Relaxed surfaces of In2V2O7 (Fd-3m)

Miller indices refer to the conventional cell with roughly a = 9.8 Å. A slab's termination, or an adsorbate's site, needn't be the most stable one. Unless it was free, the lattice is the bulk crystal's, which may come from another functional.

A (111) slab (8 In, 28 O and 8 V atoms, net moment 7.3 μB), relaxed in r2SCAN with the first 19 atoms held:
44
Lattice="6.9575 0 0 -3.4787 6.0254 0 0 0 24.5013" pbc="T T F"
O 1.739 0.657 10.611
O -0.301 4.19 10.611
O 3.779 4.19 10.611
V 0 0 11.076
V 3.479 0 11.076
V -1.739 3.013 11.076
In 1.739 3.013 11.076
O -0.301 1.835 11.541
O 3.779 1.835 11.541
O 1.739 5.368 11.541
O -1.739 3.36 12.961
O -3.178 5.852 12.961
O -0.301 5.852 12.961
O 1.739 3.013 13.206
In 0 2.008 13.916
In 3.479 2.008 13.916
V -1.739 5.021 13.916
In 1.739 5.021 13.916
O 5.218 1.004 14.626
O -0.295 1.838 7.355
O 3.774 1.838 7.355
O 1.739 5.362 7.355
O -1.739 5.021 7.653
V 5.218 1.004 7.945
In 1.739 0.957 8.36
In -0.041 4.041 8.36
In 3.52 4.041 8.36
O 1.739 3.013 8.946
O 3.837 0.207 9.287
O 6.599 0.207 9.287
O 5.218 2.598 9.287
O 1.739 0.878 14.985
O -0.11 4.08 14.985
O 3.588 4.08 14.985
V 1.739 0.961 16.775
V -0.038 4.039 16.775
V 3.516 4.039 16.775
O 0.373 2.224 17.049
O 3.106 2.224 17.049
O 1.739 4.591 17.049
In 5.218 1.004 17.124
O -1.739 3.466 17.279
O -3.086 5.799 17.279
O -0.393 5.799 17.279

A (211) slab (24 In, 84 O and 24 V atoms, net moment 20 μB), relaxed in r2SCAN with the first 58 atoms held:
132
Lattice="6.9575 0 0 0 17.0423 0 0 0 28.6192" pbc="T T F"
O 3.779 3.796 11.644
O 6.657 3.796 11.644
O 3.779 16.578 11.644
O 6.657 16.578 11.644
O 1.739 5.216 12.128
O 1.739 9.477 12.128
In 1.739 2.84 12.475
V 5.218 2.84 12.475
O 5.218 9.231 12.475
V 1.739 11.362 12.475
In 5.218 11.362 12.475
O 5.218 13.492 12.475
O 1.739 0.465 12.822
O 1.739 13.246 12.822
O 3.779 1.885 13.305
O 6.657 1.885 13.305
O 3.779 6.145 13.305
O 6.657 6.145 13.305
V 0 0 13.479
V 3.479 0 13.479
In 0 8.521 13.479
In 3.479 8.521 13.479
O 0.301 10.897 13.653
O 3.178 10.897 13.653
O 0.301 15.157 13.653
O 3.178 15.157 13.653
O 5.218 3.796 14.136
O 5.218 16.578 14.136
O 1.739 3.55 14.483
In 1.739 5.681 14.483
V 5.218 5.681 14.483
O 1.739 7.811 14.483
V 1.739 14.202 14.483
In 5.218 14.202 14.483
O 5.218 7.566 14.83
O 5.218 11.826 14.83
O 0.301 0.465 15.314
O 3.178 0.465 15.314
O 0.301 13.246 15.314
O 3.178 13.246 15.314
In 0 2.84 15.487
In 3.479 2.84 15.487
V 0 11.362 15.487
V 3.479 11.362 15.487
O 3.779 5.216 15.661
O 6.657 5.216 15.661
O 3.779 9.477 15.661
O 6.657 9.477 15.661
O 1.739 10.897 16.144
O 1.739 15.157 16.144
V 1.739 0 16.492
In 5.218 0 16.492
O 5.218 2.13 16.492
In 1.739 8.521 16.492
V 5.218 8.521 16.492
O 5.218 14.912 16.492
O 1.739 1.885 16.839
O 1.739 6.145 16.839
O 0.365 5.611 7.243
O 3.082 6.203 7.251
O 3.368 10.299 7.484
In 3.281 8.257 7.791
O 2.116 3.665 8.127
V 1.781 5.358 8.141
O 3.385 12.911 8.26
In 5.537 5.629 8.487
O 5.216 3.585 8.615
O 5.107 7.658 8.588
O 1.264 11.626 8.731
V 3.41 11.449 8.848
O 1.673 7.525 9.001
O 5.283 11.338 9.081
O 3.729 0.466 9.296
O 6.549 0.492 9.277
In 3.55 2.691 9.502
O 0.441 5.124 9.646
V 6.908 11.162 9.599
In 6.816 2.763 9.669
O 3.019 5.434 9.751
O 2.875 9.686 9.836
O 0.095 9.499 9.93
O 5.214 15.132 10.117
V 5.19 16.893 10.145
O 1.71 2.08 10.468
V 1.905 8.459 10.469
O 1.715 14.916 10.5
In 5.417 8.182 10.565
In 1.814 16.983 10.627
O 5.181 1.815 10.903
O 5.304 6.03 10.893
O 3.363 11.972 11
O 0.06 11.931 11.206
O 3.283 7.617 11.277
V 0.12 5.636 11.448
V 3.494 5.614 11.364
O 0.405 7.547 11.371
In 3.464 14.165 11.368
In 6.951 14.382 11.541
V 6.855 5.635 17.362
V 3.506 5.765 17.444
In 0.066 14.193 17.425
In 3.455 14.162 17.444
O 3.829 7.438 17.475
O 6.519 7.368 17.534
O 6.66 11.926 17.496
O 0.267 3.76 17.587
O 3.771 11.882 17.594
O 3.41 16.519 17.843
O 0.2 16.593 17.873
O 5.141 4.983 18.096
O 5.315 9.615 18.134
In 1.73 11.398 18.234
V 1.809 2.941 18.419
O 1.508 9.378 18.424
V 5.267 11.288 18.446
O 1.751 13.495 18.493
In 5.446 2.892 18.614
O 2.603 4.475 18.553
O 5.289 13.991 18.885
O 3.396 2.075 19
V 3.58 0.283 19.427
V 0.247 0.276 19.501
O 5.388 0.849 19.475
O 0.503 2.182 19.476
In 6.81 8.474 19.671
O 5.454 11.383 20.027
O 1.939 0.156 20.263
V 5.375 14.792 20.485
O 3.978 15.839 20.614
O 6.833 15.795 20.57
O 5.363 13.778 21.704
In 1.945 15.442 21.873

A (210) slab (20 In, 70 O and 20 V atoms, net moment 16 μB), relaxed in r2SCAN with the first 46 atoms held:
110
Lattice="9.8394 0 0 -4.9197 11.0007 0 0 0 27.2108" pbc="T T F"
O 6.15 0.93 11.32
O 3.69 0.36 11.511
In 0 4.4 11.68
V 4.92 4.4 11.68
V -2.46 9.901 11.68
In 2.46 9.901 11.68
O -3.69 8.441 11.85
O 3.69 7.87 12.04
O 1.23 2.75 12.23
O 4.115 2.75 12.23
O 8.184 2.75 12.23
O -1.23 8.631 12.42
O 1.23 8.06 12.611
In 0 1.1 12.78
V 4.92 1.1 12.78
In -2.46 6.6 12.78
V 2.46 6.6 12.78
O 3.69 5.14 12.95
O 6.15 4.57 13.14
O -3.265 10.451 13.33
O 0.805 10.451 13.33
O 3.69 10.451 13.33
O 1.23 5.331 13.521
O -1.23 4.76 13.711
In 2.46 3.3 13.88
V 7.38 3.3 13.88
V 0 8.801 13.88
In 4.92 8.801 13.88
O 6.15 1.84 14.05
O 3.69 1.27 14.24
O -0.805 7.15 14.43
O 3.265 7.15 14.43
O 6.15 7.15 14.43
O 8.609 2.03 14.621
O 1.23 1.46 14.811
V 2.46 0 14.981
In 7.38 0 14.981
V 0 5.5 14.981
In 4.92 5.5 14.981
O -1.23 9.541 15.15
O 1.23 8.97 15.34
O 0.805 3.85 15.531
O 3.69 3.85 15.531
O 6.575 3.85 15.531
O -3.69 9.731 15.721
O 3.69 9.16 15.911
O -2.026 8.963 7.057
In 4.647 6.61 7.244
O 6.042 4.896 8.011
O 2.211 5.439 7.984
O 0.007 0.427 8.162
V -2.11 8.384 8.533
In 5.194 3.167 8.602
O -1.002 7.021 8.816
O 3.861 1.644 8.947
O 6.692 1.596 8.93
O 6.164 7.698 8.955
In 7.356 5.519 9.503
V 2.366 5.189 9.56
O 3.732 6.734 9.592
In 5.02 0.087 9.701
V 4.841 10.959 9.672
O -1.39 3.61 9.76
O -1.604 9.536 9.776
O 1.322 3.774 9.902
O 3.825 4.226 10.001
O 4.245 9.373 9.959
O 1.194 9.377 10.092
V 7.479 2.326 10.369
V 4.845 7.625 10.494
In 2.602 2.171 10.586
O 6.117 3.459 10.644
O 1.352 0.324 10.663
O 8.629 0.84 10.739
In 0.057 7.736 10.703
O 1.538 6.162 10.894
O 5.828 6.009 11.058
O -1.214 6.03 11.224
In 4.88 2.09 15.942
In -2.221 7.65 16.029
V 0.045 2.219 16.141
O 1.226 6.278 16.126
V 2.366 7.768 16.405
O -1.304 5.664 16.473
O 8.99 0.5 16.722
O 3.404 0.573 16.7
O 6.176 0.574 16.671
V 7.456 4.409 17.044
O 6.119 6.197 17.012
In 0.065 9.826 16.981
V 4.948 9.97 17.015
O -1.242 3.041 17.125
In 2.273 4.537 17.056
O 3.516 6.392 17.148
O 1.49 2.536 17.656
O 1.699 8.537 17.743
O -1.428 8.593 17.719
O 4.105 2.665 18.127
O 4.715 8.638 18.115
O -3.735 10.854 18.114
V 2.644 1.205 18.237
V 5.098 6.8 18.334
In 7.636 1.244 18.575
O 6.638 3.878 18.585
In -2.717 9.283 19.197
V 5.007 3.725 19.27
O 4.446 5.393 19.311
O 3.188 0.157 19.53
O 6.291 7.421 19.532
O 5 3.092 20.718
